Relaxed structures from a DFT study of gaseous HfCl3(NH2); name: amidotrichlorohafnium

They can include metastable forms and fragments. An ion may have rearranged or come apart. Learned potentials proposed many of the starting structures.

The neutral form of HfCl3(NH2) (3 Cl, 2 H, 1 Hf and 1 N atoms, singlet), relaxed in ωB97X-D3(BJ):
7
pbc="F F F"
Hf 0.496 -0.001 -0.517
Cl 0.917 -2.228 -1.076
Cl -0.325 1.289 -2.28
Cl 2.451 0.972 0.324
N -0.909 -0.011 0.902
H -1.045 -0.746 1.584
H -1.585 0.724 1.063

The cation of HfCl3(NH2) (3 Cl, 2 H, 1 Hf and 1 N atoms, charge +1, doublet), relaxed in ωB97X-D3(BJ):
7
pbc="F F F"
Hf -0.157 -0.559 -0.732
Cl -0.486 -2.534 0.361
Cl -2.014 0.356 -1.69
Cl 1.776 -0.403 -1.934
N 0.227 0.811 1.02
H -0.488 1.347 1.522
H 1.141 0.98 1.452

The anion of HfCl3(NH2) (3 Cl, 2 H, 1 Hf and 1 N atoms, charge -1, doublet), relaxed in ωB97X-D3(BJ):
7
pbc="F F F"
Hf 0.569 0.019 -0.492
Cl 1.15 -2.306 -0.029
Cl -0.349 1.99 -1.602
Cl 2.902 0.779 -0.634
N -1.133 -0.152 0.667
H -1.313 -0.905 1.315
H -1.827 0.574 0.776
